Relaxed structures from a DFT study of the CsCl-type RuAl(110) / 7 atomic planes of Ti-terminated rock-salt TiN(111) / CsCl-type RuAl(110) junction

They can include metastable forms and reference structures, such as a clean host or a free molecule. Learned potentials proposed many of the starting structures, and made any amorphous part.

The stack (60 Al, 30 N, 60 Ru and 40 Ti atoms), relaxed in r2SCAN under constraints:
190
Lattice="5.1723 0 0 0 14.7302 0 0 0 42" pbc="T T F"
Ru 1.706 1.235 6.5
Al 4.292 1.235 6.5
Al 2.568 3.69 6.5
Ru 5.154 3.69 6.5
Al 0.843 6.145 6.5
Ru 3.43 6.145 6.5
Ru 1.706 8.6 6.5
Al 4.292 8.6 6.5
Al 2.568 11.055 6.5
Ru 5.154 11.055 6.5
Al 0.843 13.51 6.5
Ru 3.43 13.51 6.5
Al 2.568 0.008 8.602
Ru 5.154 0.008 8.602
Al 0.843 2.463 8.602
Ru 3.43 2.463 8.602
Ru 1.706 4.918 8.602
Al 4.292 4.918 8.602
Al 2.568 7.373 8.602
Ru 5.154 7.373 8.602
Al 0.843 9.828 8.602
Ru 3.43 9.828 8.602
Ru 1.706 12.283 8.602
Al 4.292 12.283 8.602
Ru 1.703 1.233 10.72
Al 4.291 1.233 10.702
Al 2.567 3.677 10.679
Ru 5.149 3.684 10.708
Al 0.833 6.147 10.683
Ru 3.418 6.146 10.695
Ru 1.709 8.601 10.701
Al 4.297 8.594 10.659
Al 2.572 11.063 10.681
Ru 5.162 11.054 10.695
Al 0.847 13.518 10.685
Ru 3.435 13.517 10.711
Ru 5.165 0.001 12.823
Al 0.824 2.451 12.845
Ru 3.416 2.46 12.817
Ru 1.695 4.898 12.771
Al 4.265 4.952 12.784
Al 2.55 7.363 12.823
Ru 5.139 7.403 12.777
Al 0.863 9.84 12.814
Ru 3.446 9.796 12.753
Al 4.324 12.249 12.788
Ru 1.722 12.307 12.787
Al 2.582 0.016 12.858
Al 0.868 6.139 14.697
Al 2.593 11.036 14.678
Al 4.265 1.228 14.84
Al 2.449 3.683 14.822
Al 4.253 8.626 14.847
Al 0.984 13.526 14.869
Ru 5.005 3.783 15.005
Ru 3.598 13.395 15.026
Ru 1.675 1.261 15.135
Ru 3.426 6.187 15.094
Ru 1.664 8.59 15.072
Ru 0.048 11.02 15.085
Ti 0.388 3.361 17.232
Ti 2.998 4.914 17.243
Ti 2.913 7.796 17.2
Ti 0.385 9.336 17.221
Ti 0.267 12.253 17.242
Ti 2.871 13.776 17.233
Ti 0.339 0.435 17.254
Ti 2.931 1.957 17.255
Ti 0.311 6.392 17.267
Ti 2.942 10.757 17.266
N 2.043 0.492 18.446
N 4.667 1.931 18.416
N 2.094 3.421 18.418
N 4.684 4.88 18.397
N 2.064 6.364 18.401
N 4.656 7.854 18.399
N 2.064 9.312 18.426
N 4.64 10.79 18.436
N 2.037 12.25 18.378
N 4.601 13.729 18.439
Ti 3.778 0.474 19.629
Ti 1.201 1.951 19.618
Ti 3.81 3.428 19.616
Ti 1.215 4.888 19.609
Ti 3.786 6.374 19.613
Ti 1.203 7.852 19.618
Ti 3.788 9.3 19.616
Ti 1.175 10.795 19.624
Ti 3.75 12.263 19.618
Ti 1.185 13.72 19.632
N 0.324 0.47 20.875
N 2.93 1.953 20.881
N 0.354 3.426 20.882
N 2.94 4.895 20.875
N 0.347 6.37 20.876
N 2.924 7.839 20.877
N 0.329 9.315 20.879
N 2.906 10.784 20.88
N 0.314 12.259 20.881
N 2.9 13.728 20.874
Ti 2.053 0.473 22.138
Ti 4.649 1.95 22.127
Ti 2.07 3.434 22.124
Ti 4.676 4.891 22.137
Ti 2.079 6.358 22.132
Ti 4.638 7.854 22.14
Ti 2.051 9.302 22.139
Ti 4.64 10.78 22.142
Ti 2.039 12.266 22.147
Ti 4.615 13.726 22.14
N 3.759 0.492 23.34
N 1.21 1.932 23.31
N 3.826 3.424 23.317
N 3.786 6.363 23.32
N 1.19 7.842 23.33
N 1.16 13.733 23.338
N 1.217 4.904 23.377
N 3.77 9.301 23.358
N 1.189 10.789 23.354
N 3.742 12.274 23.359
Ti 0.324 0.466 24.5
Ti 2.915 1.988 24.502
Ti 0.383 3.379 24.521
Ti 2.987 4.9 24.514
Ti 0.311 6.397 24.49
Ti 2.868 7.818 24.535
Ti 2.94 10.763 24.488
Ti 0.255 12.241 24.511
Ti 2.865 13.793 24.525
Ti 0.339 9.358 24.556
Ru 1.581 1.155 26.62
Ru 4.829 3.752 26.729
Ru 3.208 6.128 26.672
Ru 1.593 8.558 26.684
Ru 5.006 10.961 26.661
Ru 3.424 13.363 26.75
Al 4.162 1.188 26.916
Al 2.271 3.621 26.887
Al 4.177 8.521 26.909
Al 0.808 13.463 26.934
Al 0.663 6.11 27.078
Al 2.391 11.007 27.06
Al 0.674 2.401 28.898
Ru 3.263 2.416 28.933
Al 2.394 7.308 28.943
Al 0.707 9.785 28.934
Al 2.432 14.696 28.911
Ru 5.013 14.687 28.939
Ru 1.534 4.84 28.969
Al 4.105 4.898 28.968
Ru 4.984 7.351 29.003
Ru 3.291 9.744 28.98
Ru 1.562 12.249 28.986
Al 4.165 12.195 28.972
Ru 1.553 1.185 31.037
Ru 4.993 3.631 31.046
Ru 3.28 13.464 31.049
Al 4.137 1.184 31.055
Al 2.409 3.629 31.072
Al 0.685 6.085 31.076
Ru 3.267 6.093 31.062
Ru 1.547 8.546 31.056
Al 4.132 8.553 31.098
Al 2.424 11 31.074
Ru 5.011 11.002 31.062
Al 0.69 13.471 31.077
Al 0.689 2.41 33.155
Ru 3.275 2.41 33.155
Ru 1.551 4.865 33.155
Al 4.137 4.865 33.155
Al 2.413 7.32 33.155
Ru 4.999 7.32 33.155
Al 0.689 9.775 33.155
Ru 3.275 9.775 33.155
Ru 1.551 12.23 33.155
Al 4.137 12.23 33.155
Al 2.413 14.685 33.155
Ru 4.999 14.685 33.155
Ru 1.551 1.183 35.257
Al 4.137 1.183 35.257
Al 2.413 3.638 35.257
Ru 4.999 3.638 35.257
Al 0.689 6.093 35.257
Ru 3.275 6.093 35.257
Ru 1.551 8.548 35.257
Al 4.137 8.548 35.257
Al 2.413 11.003 35.257
Ru 4.999 11.003 35.257
Al 0.689 13.458 35.257
Ru 3.275 13.458 35.257

The stack (60 Al, 30 N, 60 Ru and 40 Ti atoms), relaxed in r2SCAN under constraints:
190
Lattice="5.1723 0 0 0 14.7302 0 0 0 42" pbc="T T F"
Ru 1.708 1.229 6.5
Al 4.294 1.229 6.5
Al 2.57 3.684 6.5
Ru 5.156 3.684 6.5
Al 0.846 6.139 6.5
Ru 3.432 6.139 6.5
Ru 1.708 8.594 6.5
Al 4.294 8.594 6.5
Al 2.57 11.049 6.5
Ru 5.156 11.049 6.5
Al 0.846 13.504 6.5
Ru 3.432 13.504 6.5
Al 2.57 0.002 8.602
Ru 5.156 0.002 8.602
Al 0.846 2.457 8.602
Ru 3.432 2.457 8.602
Ru 1.708 4.912 8.602
Al 4.294 4.912 8.602
Al 2.57 7.367 8.602
Ru 5.156 7.367 8.602
Al 0.846 9.822 8.602
Ru 3.432 9.822 8.602
Ru 1.708 12.277 8.602
Al 4.294 12.277 8.602
Ru 1.7 1.221 10.708
Al 4.29 1.214 10.679
Al 2.556 3.685 10.683
Ru 5.142 3.682 10.695
Al 0.849 6.131 10.659
Ru 3.433 6.138 10.7
Ru 1.713 8.591 10.694
Al 4.295 8.6 10.681
Al 2.57 11.055 10.685
Ru 5.158 11.054 10.71
Al 0.843 13.5 10.702
Ru 3.427 13.5 10.719
Ru 3.417 2.434 12.77
Al 0.814 2.488 12.784
Ru 1.688 4.938 12.777
Al 4.271 4.898 12.823
Ru 5.167 7.332 12.752
Al 2.583 7.375 12.812
Al 0.872 9.785 12.788
Ru 3.443 9.843 12.787
Ru 1.712 12.266 12.822
Al 2.544 14.715 12.844
Ru 5.136 14.726 12.816
Al 4.301 12.281 12.858
Al 2.588 3.672 14.698
Al 4.314 8.57 14.675
Al 4.168 1.216 14.819
Al 0.796 6.159 14.844
Al 0.807 13.491 14.838
Al 2.7 11.058 14.869
Ru 1.553 1.317 15.005
Ru 0.142 10.931 15.028
Ru 5.146 3.72 15.094
Ru 3.379 6.126 15.072
Ru 1.767 8.554 15.085
Ru 3.39 13.525 15.136
Ti 2.09 0.894 17.233
Ti 4.698 2.447 17.242
Ti 4.615 5.329 17.197
Ti 2.088 6.869 17.222
Ti 1.968 9.786 17.241
Ti 4.575 11.307 17.232
Ti 2.011 3.925 17.265
Ti 4.642 8.291 17.265
Ti 2.042 12.698 17.253
Ti 4.634 14.219 17.255
N 3.795 0.952 18.416
N 1.212 2.413 18.394
N 3.764 3.897 18.398
N 1.185 5.386 18.397
N 3.765 6.845 18.424
N 1.169 8.323 18.434
N 3.738 9.783 18.377
N 1.13 11.262 18.438
N 3.746 12.754 18.445
N 1.197 14.194 18.415
Ti 0.339 0.96 19.615
Ti 2.915 2.42 19.606
Ti 0.315 3.906 19.611
Ti 2.904 5.384 19.615
Ti 0.316 6.832 19.614
Ti 2.876 8.328 19.623
Ti 0.278 9.795 19.617
Ti 2.886 11.252 19.63
Ti 0.307 12.736 19.627
Ti 2.902 14.213 19.617
N 2.055 0.957 20.88
N 4.64 2.427 20.872
N 2.048 3.902 20.873
N 4.625 5.371 20.875
N 2.029 6.847 20.876
N 4.606 8.316 20.878
N 2.014 9.791 20.879
N 4.6 11.26 20.872
N 2.024 12.732 20.873
N 4.631 14.216 20.879
Ti 3.769 0.966 22.122
Ti 1.204 2.423 22.135
Ti 3.779 3.891 22.129
Ti 1.165 5.385 22.137
Ti 3.751 6.834 22.136
Ti 1.167 8.312 22.139
Ti 3.738 9.797 22.145
Ti 1.143 11.257 22.137
Ti 3.753 12.735 22.135
Ti 1.176 14.212 22.125
N 0.353 0.956 23.314
N 0.314 3.895 23.317
N 2.89 5.373 23.327
N 2.859 11.265 23.335
N 0.286 12.754 23.337
N 2.91 14.194 23.307
N 2.917 2.435 23.375
N 0.298 6.832 23.355
N 2.889 8.321 23.352
N 0.269 9.805 23.356
Ti 2.081 0.91 24.52
Ti 4.687 2.433 24.51
Ti 2.013 3.927 24.487
Ti 4.568 5.35 24.533
Ti 4.639 8.292 24.486
Ti 1.953 9.773 24.509
Ti 4.565 11.323 24.52
Ti 2.022 12.728 24.497
Ti 4.614 14.249 24.499
Ti 2.04 6.889 24.551
Ru 3.282 13.428 26.615
Ru 1.359 1.295 26.726
Ru 4.906 3.668 26.666
Ru 3.292 6.099 26.678
Ru 1.534 8.502 26.658
Ru 5.128 10.908 26.745
Al 3.973 1.164 26.885
Al 0.702 6.065 26.906
Al 2.513 11.005 26.928
Al 0.694 13.466 26.913
Al 2.361 3.655 27.075
Al 4.094 8.551 27.056
Al 4.092 4.849 28.938
Al 2.406 7.327 28.929
Ru 1.54 12.228 28.934
Al 4.132 12.239 28.907
Al 2.373 14.673 28.894
Ru 4.962 14.688 28.929
Al 0.63 2.44 28.964
Ru 3.232 2.382 28.965
Ru 1.508 4.893 28.999
Ru 4.989 7.285 28.976
Al 0.691 9.736 28.967
Ru 3.26 9.791 28.981
Ru 1.518 1.171 31.041
Ru 4.977 11.004 31.043
Al 0.662 13.455 31.049
Ru 3.25 13.455 31.032
Al 4.107 1.17 31.066
Al 2.381 3.625 31.07
Ru 4.964 3.634 31.057
Al 0.657 6.094 31.093
Ru 3.244 6.087 31.051
Ru 1.536 8.543 31.056
Al 4.121 8.541 31.069
Al 2.387 11.011 31.072
Al 0.659 2.404 33.149
Ru 3.246 2.404 33.149
Ru 1.522 4.859 33.149
Al 4.108 4.859 33.149
Al 2.384 7.314 33.149
Ru 4.97 7.314 33.149
Al 0.659 9.769 33.149
Ru 3.246 9.769 33.149
Ru 1.522 12.224 33.149
Al 4.108 12.224 33.149
Al 2.384 14.679 33.149
Ru 4.97 14.679 33.149
Ru 1.522 1.177 35.251
Al 4.108 1.177 35.251
Al 2.384 3.632 35.251
Ru 4.97 3.632 35.251
Al 0.659 6.087 35.251
Ru 3.246 6.087 35.251
Ru 1.522 8.542 35.251
Al 4.108 8.542 35.251
Al 2.384 10.997 35.251
Ru 4.97 10.997 35.251
Al 0.659 13.452 35.251
Ru 3.246 13.452 35.251

One of the parted halves (30 Al, 30 N, 30 Ru and 40 Ti atoms), relaxed in r2SCAN with the first 24 atoms held:
130
Lattice="5.1723 0 0 0 14.7302 0 0 0 42" pbc="T T F"
Ru 1.706 1.235 6.5
Al 4.292 1.235 6.5
Al 2.568 3.69 6.5
Ru 5.154 3.69 6.5
Al 0.843 6.145 6.5
Ru 3.43 6.145 6.5
Ru 1.706 8.6 6.5
Al 4.292 8.6 6.5
Al 2.568 11.055 6.5
Ru 5.154 11.055 6.5
Al 0.843 13.51 6.5
Ru 3.43 13.51 6.5
Al 2.568 0.008 8.602
Ru 5.154 0.008 8.602
Al 0.843 2.463 8.602
Ru 3.43 2.463 8.602
Ru 1.706 4.918 8.602
Al 4.292 4.918 8.602
Al 2.568 7.373 8.602
Ru 5.154 7.373 8.602
Al 0.843 9.828 8.602
Ru 3.43 9.828 8.602
Ru 1.706 12.283 8.602
Al 4.292 12.283 8.602
Ru 1.704 1.233 10.72
Al 4.292 1.234 10.703
Al 2.566 3.676 10.68
Ru 5.149 3.684 10.708
Al 0.831 6.148 10.682
Ru 3.417 6.144 10.695
Ru 1.708 8.601 10.7
Al 4.296 8.595 10.657
Al 2.572 11.063 10.68
Ru 5.162 11.054 10.695
Al 0.848 13.518 10.684
Ru 3.436 13.517 10.711
Ru 5.169 0.001 12.821
Al 0.824 2.451 12.847
Ru 3.416 2.461 12.819
Ru 1.692 4.897 12.769
Al 4.262 4.951 12.786
Al 2.547 7.362 12.821
Ru 5.134 7.404 12.773
Al 0.863 9.839 12.814
Ru 3.446 9.797 12.751
Al 4.326 12.249 12.788
Ru 1.724 12.307 12.785
Al 2.586 0.016 12.86
Al 0.854 6.141 14.687
Al 2.594 11.037 14.677
Al 4.274 1.224 14.839
Al 2.442 3.687 14.826
Al 4.255 8.627 14.846
Al 0.991 13.526 14.867
Ru 5 3.782 15.011
Ru 3.605 13.392 15.024
Ru 1.683 1.262 15.138
Ru 3.413 6.185 15.094
Ru 1.669 8.586 15.069
Ru 0.051 11.019 15.081
Ti 0.417 3.346 17.234
Ti 3.031 4.894 17.248
Ti 2.947 7.779 17.203
Ti 0.417 9.318 17.216
Ti 0.298 12.238 17.242
Ti 2.902 13.762 17.24
Ti 0.365 0.426 17.254
Ti 2.959 1.944 17.256
Ti 0.352 6.369 17.262
Ti 2.976 10.743 17.26
N 4.695 1.918 18.421
N 2.12 3.405 18.425
N 4.714 4.862 18.404
N 2.097 6.345 18.406
N 4.687 7.834 18.396
N 2.096 9.294 18.423
N 4.675 10.775 18.435
N 2.07 12.237 18.379
N 4.634 13.716 18.442
N 2.076 0.479 18.451
Ti 3.812 0.463 19.634
Ti 1.229 1.935 19.62
Ti 3.835 3.409 19.615
Ti 1.241 4.873 19.617
Ti 3.818 6.355 19.611
Ti 1.234 7.831 19.608
Ti 3.821 9.286 19.608
Ti 1.213 10.78 19.616
Ti 3.784 12.246 19.615
Ti 1.218 13.707 19.629
N 0.36 0.458 20.879
N 2.958 1.935 20.883
N 0.375 3.41 20.885
N 2.962 4.879 20.874
N 0.374 6.351 20.867
N 2.957 7.822 20.872
N 0.365 9.296 20.872
N 2.945 10.767 20.867
N 0.354 12.243 20.875
N 2.939 13.715 20.879
Ti 2.085 0.459 22.143
Ti 4.679 1.936 22.145
Ti 2.095 3.407 22.14
Ti 4.68 4.879 22.139
Ti 2.096 6.352 22.136
Ti 4.677 7.824 22.134
Ti 2.087 9.293 22.13
Ti 4.673 10.768 22.135
Ti 2.082 12.242 22.146
Ti 4.666 13.713 22.14
N 3.813 6.351 23.35
N 1.226 7.824 23.347
N 3.809 9.295 23.347
N 3.808 0.46 23.355
N 1.227 1.934 23.357
N 3.815 3.407 23.356
N 1.228 4.88 23.352
N 1.22 10.766 23.35
N 3.806 12.24 23.352
N 1.218 13.715 23.355
Ti 0.36 0.457 24.48
Ti 2.947 1.933 24.48
Ti 0.363 3.408 24.484
Ti 2.95 4.881 24.48
Ti 0.364 6.354 24.475
Ti 2.949 7.824 24.477
Ti 0.36 9.296 24.478
Ti 2.944 10.768 24.473
Ti 0.355 12.242 24.479
Ti 2.944 13.715 24.483

One of the parted halves (30 Al, 30 N, 30 Ru and 40 Ti atoms, net moment 8.2 μB), relaxed in r2SCAN with the first 24 atoms held:
130
Lattice="5.1723 0 0 0 14.7302 0 0 0 42" pbc="T T F"
Ru 1.706 1.235 6.5
Al 4.292 1.235 6.5
Al 2.568 3.69 6.5
Ru 5.154 3.69 6.5
Al 0.843 6.145 6.5
Ru 3.43 6.145 6.5
Ru 1.706 8.6 6.5
Al 4.292 8.6 6.5
Al 2.568 11.055 6.5
Ru 5.154 11.055 6.5
Al 0.843 13.51 6.5
Ru 3.43 13.51 6.5
Al 2.568 0.008 8.602
Ru 5.154 0.008 8.602
Al 0.843 2.463 8.602
Ru 3.43 2.463 8.602
Ru 1.706 4.918 8.602
Al 4.292 4.918 8.602
Al 2.568 7.373 8.602
Ru 5.154 7.373 8.602
Al 0.843 9.828 8.602
Ru 3.43 9.828 8.602
Ru 1.706 12.283 8.602
Al 4.292 12.283 8.602
Ru 1.704 1.233 10.721
Al 4.291 1.234 10.703
Al 2.566 3.676 10.68
Ru 5.148 3.684 10.708
Al 0.831 6.148 10.682
Ru 3.417 6.145 10.695
Ru 1.709 8.601 10.701
Al 4.297 8.595 10.657
Al 2.572 11.063 10.68
Ru 5.162 11.055 10.696
Al 0.847 13.518 10.684
Ru 3.436 13.518 10.711
Ru 5.167 0.002 12.822
Al 0.823 2.451 12.847
Ru 3.414 2.462 12.819
Ru 1.691 4.898 12.77
Al 4.261 4.952 12.785
Al 2.547 7.362 12.821
Ru 5.135 7.405 12.773
Al 0.863 9.84 12.814
Ru 3.445 9.797 12.751
Al 4.326 12.249 12.788
Ru 1.723 12.308 12.785
Al 2.585 0.017 12.859
Al 0.854 6.142 14.688
Al 2.595 11.037 14.677
Al 4.271 1.226 14.84
Al 2.441 3.688 14.826
Al 4.255 8.625 14.845
Al 0.989 13.528 14.867
Ru 4.998 3.784 15.01
Ru 3.603 13.394 15.026
Ru 1.68 1.263 15.139
Ru 3.413 6.186 15.092
Ru 1.668 8.589 15.07
Ru 0.051 11.02 15.082
Ti 0.409 3.355 17.235
Ti 3.023 4.903 17.249
Ti 2.939 7.787 17.202
Ti 0.41 9.328 17.215
Ti 0.289 12.248 17.242
Ti 2.895 13.772 17.238
Ti 0.359 0.435 17.256
Ti 2.951 1.953 17.257
Ti 0.342 6.38 17.263
Ti 2.967 10.753 17.261
N 4.688 1.927 18.42
N 2.113 3.415 18.423
N 4.706 4.872 18.402
N 2.089 6.355 18.404
N 4.679 7.844 18.394
N 2.088 9.304 18.422
N 4.666 10.785 18.433
N 2.061 12.247 18.376
N 4.626 13.726 18.441
N 2.068 0.489 18.451
Ti 3.804 0.473 19.632
Ti 1.22 1.945 19.619
Ti 3.827 3.419 19.614
Ti 1.232 4.882 19.615
Ti 3.809 6.365 19.61
Ti 1.225 7.842 19.605
Ti 3.813 9.295 19.606
Ti 1.204 10.79 19.614
Ti 3.775 12.257 19.613
Ti 1.211 13.716 19.627
N 0.352 0.468 20.882
N 2.949 1.945 20.886
N 0.366 3.419 20.888
N 2.953 4.889 20.877
N 0.365 6.361 20.87
N 2.948 7.832 20.874
N 0.356 9.306 20.875
N 2.936 10.777 20.87
N 0.346 12.253 20.878
N 2.93 13.725 20.882
Ti 2.077 0.468 22.141
Ti 4.671 1.946 22.145
Ti 2.087 3.417 22.138
Ti 4.672 4.888 22.137
Ti 2.087 6.362 22.134
Ti 4.669 7.834 22.132
Ti 2.079 9.303 22.128
Ti 4.665 10.777 22.133
Ti 2.074 12.253 22.145
Ti 4.658 13.723 22.137
N 3.804 6.362 23.349
N 1.217 7.834 23.347
N 3.799 9.305 23.346
N 1.212 10.776 23.349
N 3.799 0.47 23.354
N 1.218 1.945 23.356
N 3.805 3.417 23.355
N 1.219 4.89 23.35
N 3.797 12.251 23.351
N 1.209 13.725 23.354
Ti 0.35 0.467 24.486
Ti 2.937 1.942 24.486
Ti 0.354 3.417 24.488
Ti 2.939 4.891 24.485
Ti 0.354 6.364 24.481
Ti 2.938 7.834 24.482
Ti 0.35 9.307 24.483
Ti 2.934 10.778 24.478
Ti 0.345 12.251 24.484
Ti 2.934 13.726 24.489

One of the parted halves (30 Al and 30 Ru atoms), relaxed in r2SCAN with the first 24 atoms held:
60
Lattice="5.1723 0 0 0 14.7302 0 0 0 42" pbc="T T F"
Al 0.689 2.41 33.155
Ru 3.275 2.41 33.155
Ru 1.551 4.865 33.155
Al 4.137 4.865 33.155
Al 2.413 7.32 33.155
Ru 4.999 7.32 33.155
Al 0.689 9.775 33.155
Ru 3.275 9.775 33.155
Ru 1.551 12.23 33.155
Al 4.137 12.23 33.155
Al 2.413 14.685 33.155
Ru 4.999 14.685 33.155
Ru 1.551 1.183 35.257
Al 4.137 1.183 35.257
Al 2.413 3.638 35.257
Ru 4.999 3.638 35.257
Al 0.689 6.093 35.257
Ru 3.275 6.093 35.257
Ru 1.551 8.548 35.257
Al 4.137 8.548 35.257
Al 2.413 11.003 35.257
Ru 4.999 11.003 35.257
Al 0.689 13.458 35.257
Ru 3.275 13.458 35.257
Ru 1.551 1.185 26.874
Al 4.137 1.184 26.91
Al 2.415 3.639 26.909
Ru 5.001 3.639 26.873
Al 0.69 6.094 26.909
Ru 3.276 6.094 26.874
Ru 1.553 8.549 26.873
Al 4.138 8.549 26.91
Al 2.416 11.004 26.91
Ru 5.002 11.003 26.873
Al 0.691 13.459 26.909
Ru 3.277 13.459 26.872
Al 0.689 2.411 28.955
Ru 3.275 2.411 28.986
Ru 1.552 4.867 28.986
Al 4.138 4.866 28.955
Al 2.414 7.322 28.955
Ru 5 7.321 28.986
Al 0.69 9.776 28.955
Ru 3.276 9.776 28.987
Ru 1.552 12.231 28.987
Al 4.138 12.232 28.954
Al 2.414 14.686 28.954
Ru 5 14.686 28.987
Ru 1.551 1.183 31.059
Al 4.137 1.183 31.071
Al 2.413 3.638 31.071
Ru 5 3.638 31.059
Al 0.689 6.093 31.071
Ru 3.276 6.094 31.059
Ru 1.551 8.548 31.059
Al 4.138 8.548 31.071
Al 2.414 11.003 31.071
Ru 4.999 11.003 31.059
Al 0.689 13.458 31.071
Ru 3.276 13.458 31.058

One of the parted halves (30 Al and 30 Ru atoms, net moment 5.9 μB), relaxed in r2SCAN with the first 24 atoms held:
60
Lattice="5.1723 0 0 0 14.7302 0 0 0 42" pbc="T T F"
Al 0.689 2.41 33.155
Ru 3.275 2.41 33.155
Ru 1.551 4.865 33.155
Al 4.137 4.865 33.155
Al 2.413 7.32 33.155
Ru 4.999 7.32 33.155
Al 0.689 9.775 33.155
Ru 3.275 9.775 33.155
Ru 1.551 12.23 33.155
Al 4.137 12.23 33.155
Al 2.413 14.685 33.155
Ru 4.999 14.685 33.155
Ru 1.551 1.183 35.257
Al 4.137 1.183 35.257
Al 2.413 3.638 35.257
Ru 4.999 3.638 35.257
Al 0.689 6.093 35.257
Ru 3.275 6.093 35.257
Ru 1.551 8.548 35.257
Al 4.137 8.548 35.257
Al 2.413 11.003 35.257
Ru 4.999 11.003 35.257
Al 0.689 13.458 35.257
Ru 3.275 13.458 35.257
Ru 1.553 1.187 26.87
Al 4.139 1.186 26.903
Al 2.417 3.641 26.902
Ru 5.003 3.641 26.869
Al 0.694 6.096 26.902
Ru 3.28 6.096 26.869
Ru 1.556 8.551 26.87
Al 4.142 8.551 26.903
Al 2.419 11.006 26.903
Ru 5.005 11.006 26.871
Al 0.694 13.462 26.903
Ru 3.28 13.461 26.87
Al 0.692 2.414 28.96
Ru 3.278 2.414 28.979
Ru 1.555 4.869 28.978
Al 4.142 4.868 28.959
Al 2.418 7.323 28.96
Ru 5.004 7.323 28.978
Al 0.694 9.778 28.96
Ru 3.28 9.778 28.979
Ru 1.555 12.233 28.979
Al 4.141 12.234 28.96
Al 2.416 14.688 28.959
Ru 5.003 14.689 28.979
Ru 1.552 1.184 31.06
Al 4.138 1.184 31.067
Al 2.414 3.639 31.067
Ru 5 3.639 31.06
Al 0.691 6.094 31.067
Ru 3.277 6.094 31.06
Ru 1.553 8.549 31.06
Al 4.14 8.549 31.067
Al 2.415 11.004 31.067
Ru 5.001 11.004 31.06
Al 0.69 13.459 31.067
Ru 3.277 13.459 31.059
